Relaxed surfaces of Pb7SnTe8 (Fm-3m)

Miller indices refer to the conventional cell with roughly a = 13.1 Å. A slab's termination, or an adsorbate's site, needn't be the most stable one. Unless it was free, the lattice is the bulk crystal's, which may come from another functional.

A (511) slab (35 Pb, 5 Sn and 40 Te atoms), relaxed in r2SCAN+rVV10 with the first 28 atoms held:
80
Lattice="9.1523 0 0 -4.5761 23.7784 0 0 0 26.8747" pbc="T T F"
Pb 0 8.807 11.562
Pb 4.576 8.807 11.562
Pb -2.288 20.696 11.562
Pb 2.288 20.696 11.562
Te 2.313 11.032 12.192
Te 6.84 11.032 12.192
Te 0 22.898 12.185
Te 4.576 22.888 12.219
Pb 2.288 1.321 12.808
Pb 6.864 1.321 12.808
Pb 0 13.21 12.808
Sn 4.576 13.21 12.808
Te 0 3.523 13.431
Te 4.576 3.532 13.397
Te -2.313 15.388 13.424
Te 2.313 15.388 13.424
Pb 2.288 5.724 14.053
Pb 6.864 5.724 14.053
Pb 0 17.614 14.053
Pb 4.576 17.614 14.053
Te 0 7.917 14.71
Te 4.576 7.926 14.676
Te -2.313 19.839 14.683
Te 2.313 19.839 14.683
Pb 2.288 10.128 15.299
Pb 6.864 10.128 15.299
Pb 0 22.017 15.299
Sn 4.576 22.017 15.299
Te -2.282 17.193 7.236
Te 4.569 5.188 7.304
Pb 6.622 7.348 8.007
Pb 2.54 7.381 7.975
Sn -0.325 19.228 8.015
Pb 4.781 19.32 7.973
Te 4.593 9.596 8.423
Te -2.26 21.473 8.431
Te 0.007 9.663 8.55
Te 2.3 21.594 8.548
Pb 2.167 11.777 9.234
Pb 0.13 23.694 9.249
Pb -2.146 11.778 9.251
Pb 4.421 23.67 9.257
Te 6.847 2.204 9.735
Te 0.015 14.051 9.726
Te 2.331 2.202 9.763
Te 4.58 14.006 9.862
Sn 4.506 4.297 10.084
Pb -2.33 16.218 10.102
Pb 0.056 4.234 10.483
Pb 2.35 16.102 10.481
Te 2.308 6.612 10.894
Te 6.856 6.621 10.933
Te -0.019 18.513 10.886
Te 4.58 18.51 10.894
Te 2.256 0.394 15.941
Te 6.933 0.38 15.909
Te 0.013 12.312 15.934
Te 4.572 12.306 15.941
Pb 4.498 2.836 16.349
Pb -2.366 14.701 16.379
Pb 0.048 2.715 16.794
Pb 2.345 14.594 16.792
Te 2.303 4.891 17.081
Te 6.871 4.893 17.126
Te -0.009 16.753 17.104
Te 4.586 16.784 17.094
Pb 4.67 7.125 17.627
Sn -0.207 7.152 17.568
Pb -2.155 19.03 17.626
Pb 2.151 19.024 17.608
Te 6.907 9.19 18.306
Te 0.006 21.135 18.325
Te 4.576 21.21 18.341
Te 2.252 9.284 18.405
Pb 2.54 23.436 18.847
Pb 0.245 11.536 18.866
Pb 4.316 11.494 18.87
Pb -2.534 23.417 18.875
Te 0.009 1.767 19.658
Te 2.31 13.638 19.657

A (531) slab (35 Pb, 5 Sn and 40 Te atoms), relaxed in r2SCAN+rVV10 with the first 28 atoms held:
80
Lattice="15.8522 0 0 -2.642 15.6305 0 0 0 25.3826" pbc="T T F"
Pb 2.642 0.447 11.056
Pb 10.568 0.447 11.056
Pb 1.321 8.262 11.056
Pb 9.247 8.262 11.056
Te 0 5.359 11.603
Te 7.898 5.369 11.586
Te -1.335 13.143 11.609
Te 6.591 13.186 11.633
Pb 6.605 2.456 12.15
Pb 14.531 2.456 12.15
Pb 5.284 10.271 12.15
Sn 13.21 10.271 12.15
Te 3.977 7.357 12.668
Te 11.903 7.4 12.691
Te 2.67 15.174 12.715
Te 10.568 15.184 12.697
Pb 2.642 4.466 13.244
Pb 10.568 4.466 13.244
Pb 1.321 12.281 13.244
Pb 9.247 12.281 13.244
Te 9.233 1.532 13.797
Te 1.307 1.575 13.82
Te -0.028 9.388 13.773
Te 7.926 9.378 13.791
Pb 6.605 6.475 14.338
Pb 14.531 6.475 14.338
Sn 5.284 14.291 14.338
Pb 13.21 14.291 14.338
Te 5.288 13.007 7.217
Te 6.492 5.26 7.265
Pb 5.438 2.463 7.916
Pb 4.137 10.283 7.9
Pb 11.873 9.902 8.108
Sn 13.2 2.045 8.169
Te 10.552 7.254 8.341
Te 9.25 15.091 8.348
Te 2.616 7.208 8.402
Te 1.219 15.058 8.392
Pb 8.929 4.45 8.874
Pb 7.642 12.223 8.931
Pb 1.387 4.476 9.058
Pb 0.067 12.307 9.061
Te -0.077 1.371 9.446
Te 7.882 1.444 9.413
Te 6.538 9.198 9.412
Te -1.405 9.218 9.537
Sn 5.173 6.38 9.641
Pb 3.884 14.188 9.644
Pb 13.023 6.407 10.033
Pb 11.714 14.219 10.039
Te 3.911 3.386 10.405
Te 2.59 11.197 10.403
Te 11.905 3.319 10.49
Te 10.626 11.135 10.551
Te 5.281 3.592 14.886
Te 11.94 11.362 14.948
Te 3.993 11.466 14.851
Te 13.303 3.526 14.996
Pb 2.816 8.329 15.32
Pb 4.161 0.514 15.364
Pb 11.945 0.566 15.743
Pb 10.668 8.379 15.755
Te 1.379 5.584 15.91
Te 7.929 13.324 15.942
Te 0.068 13.37 15.945
Te 9.316 5.493 15.97
Sn -0.094 2.384 16.303
Pb -1.402 10.26 16.325
Pb 8.225 2.508 16.512
Pb 6.887 10.31 16.509
Te 5.29 7.5 17.038
Te 13.317 7.51 17.014
Te 4.046 15.281 16.976
Te 11.996 15.377 16.986
Pb 3.953 4.853 17.287
Pb 2.679 12.653 17.274
Pb 10.386 12.297 17.442
Pb 11.749 4.466 17.49
Te 10.607 1.739 18.202
Te 9.289 9.576 18.191

A (531) slab (35 Pb, 5 Sn and 40 Te atoms), relaxed in r2SCAN+rVV10 with the first 28 atoms held:
80
Lattice="15.8522 0 0 -2.642 15.6305 0 0 0 25.3591" pbc="T T F"
Te 2.642 3.126 11.039
Te 9.261 10.929 11.009
Te 1.335 10.973 11.033
Te 10.597 3.117 11.056
Pb 1.321 0.223 11.586
Pb 9.247 0.223 11.586
Pb 0 8.039 11.586
Pb 7.926 8.039 11.586
Te 14.517 5.105 12.138
Te 5.256 12.961 12.115
Te 13.21 12.951 12.133
Te 6.591 5.148 12.162
Pb 5.284 2.233 12.68
Sn 13.21 2.233 12.68
Pb 3.963 10.048 12.68
Pb 11.889 10.048 12.68
Te 2.67 7.136 13.244
Te 10.568 7.145 13.226
Te 1.335 14.949 13.197
Te 9.261 14.992 13.221
Pb 1.321 4.243 13.773
Pb 9.247 4.243 13.773
Pb 0 12.058 13.773
Pb 7.926 12.058 13.773
Te -0.028 1.349 14.303
Te 7.926 1.34 14.32
Te 6.591 9.124 14.326
Te -1.335 9.167 14.35
Pb 6.606 7.617 7.462
Pb 13.203 15.418 7.501
Te 5.312 4.962 7.743
Te 13.192 4.952 7.732
Te 11.884 12.765 7.742
Te 3.891 12.831 7.811
Pb 11.988 2.243 8.48
Pb 2.715 10.066 8.481
Pb 3.988 1.976 8.602
Sn 10.574 9.792 8.651
Te 9.205 6.98 8.88
Te 1.197 7.052 8.9
Te -0.028 14.754 8.893
Te 7.807 14.865 8.882
Pb -0.17 4.346 9.375
Pb 6.437 12.184 9.371
Pb -1.549 11.907 9.507
Pb 7.713 4.08 9.557
Te 5.253 8.95 9.847
Te 14.496 1.137 9.894
Te 13.061 8.972 9.934
Te 6.501 1.112 9.968
Pb 3.775 6.089 10.247
Pb 10.374 13.908 10.238
Pb 11.996 5.927 10.307
Sn 2.76 13.747 10.323
Pb 13.123 6.337 15.01
Pb 3.846 14.155 15.041
Sn 5.499 6.179 15.124
Pb 12.105 14.004 15.118
Te 12.02 3.299 15.316
Te 2.746 11.128 15.402
Te 4.041 3.383 15.497
Te 10.637 11.141 15.507
Pb 10.789 0.366 15.84
Pb 2.793 0.109 15.941
Pb 1.562 8.176 15.852
Pb 9.385 7.952 15.955
Te 0.076 5.318 16.51
Te 7.979 5.279 16.454
Te -1.189 13.056 16.462
Te 6.701 13.13 16.491
Pb 14.508 2.454 16.758
Sn 13.092 9.982 16.85
Pb 5.267 10.272 16.764
Pb 6.526 2.194 16.898
Te 4.043 7.288 17.576
Te 11.921 7.379 17.573
Te 2.64 15.144 17.611
Te 10.58 15.141 17.639
Pb 2.684 4.659 17.884
Pb 9.299 12.481 17.902
